Relaxed structures from a DFT study of one Ta atom on free-standing monolayer h-BN with a single B vacancy, at 6% biaxial tension

They can include metastable forms and reference structures, such as a clean host or a free molecule. Learned potentials proposed many of the starting structures, and made any amorphous part.

A slab (B35N36Ta, net moment 2 μB), relaxed in r2SCAN+rVV10:
72
Lattice="15.8962 0 0 -7.9481 13.7665 0 0 0 14" pbc="T T F"
B 5.36 0.001 0.016
B 7.947 0.004 0.015
B 10.534 0.001 0.016
N 2.675 1.546 0.026
N 5.32 1.534 0.019
N 7.947 1.533 0.016
N 10.573 1.534 0.019
N 13.218 1.546 0.026
B 3.992 2.306 0.023
B 6.631 2.301 0.018
B 9.263 2.301 0.018
B 11.902 2.306 0.024
B -1.366 2.445 0.033
B 1.363 2.445 0.033
N 3.988 3.842 0.019
N 6.628 3.828 0.017
N 9.266 3.828 0.017
N 11.906 3.842 0.019
N -1.364 3.928 0.016
N 1.361 3.928 0.016
B 2.679 4.642 0.016
B 5.307 4.593 0.018
B 7.947 4.589 0.017
B 10.586 4.593 0.018
B 13.214 4.642 0.016
B -0.001 4.658 0.016
N -2.661 6.146 0.014
N 2.659 6.146 0.014
N 5.3 6.117 0.016
N 7.947 6.112 0.017
N 10.594 6.117 0.016
N -0.001 6.157 0.014
B -1.331 6.903 0.014
B 1.328 6.902 0.014
B 3.975 6.882 0.015
B 6.624 6.873 0.017
B 9.27 6.873 0.017
B 11.918 6.882 0.015
N -3.957 8.39 0.014
N -1.321 8.416 0.013
N 1.318 8.416 0.013
N 3.954 8.39 0.014
N 6.615 8.391 0.018
N 9.279 8.391 0.019
B 5.267 9.124 0.016
B 10.627 9.124 0.016
B -2.637 9.164 0.014
B -0.001 9.178 0.013
B 2.634 9.164 0.014
B 7.947 9.156 0.022
N -5.229 10.622 0.016
N 5.227 10.622 0.016
N -2.618 10.689 0.014
N -0.001 10.701 0.013
N 2.615 10.689 0.014
N 7.947 10.677 0.023
B -6.514 11.361 0.03
B -3.915 11.438 0.016
B 3.912 11.438 0.016
B 6.511 11.362 0.03
B -1.307 11.467 0.014
B 1.304 11.467 0.014
N -6.322 12.829 0.047
N 6.32 12.829 0.048
N -3.866 12.983 0.016
N -1.297 12.998 0.014
N 1.294 12.998 0.014
N 3.863 12.983 0.016
B -5.148 13.727 0.032
B 5.145 13.727 0.032
N -0.001 1.876 0.054
Ta 7.947 13.762 0.397
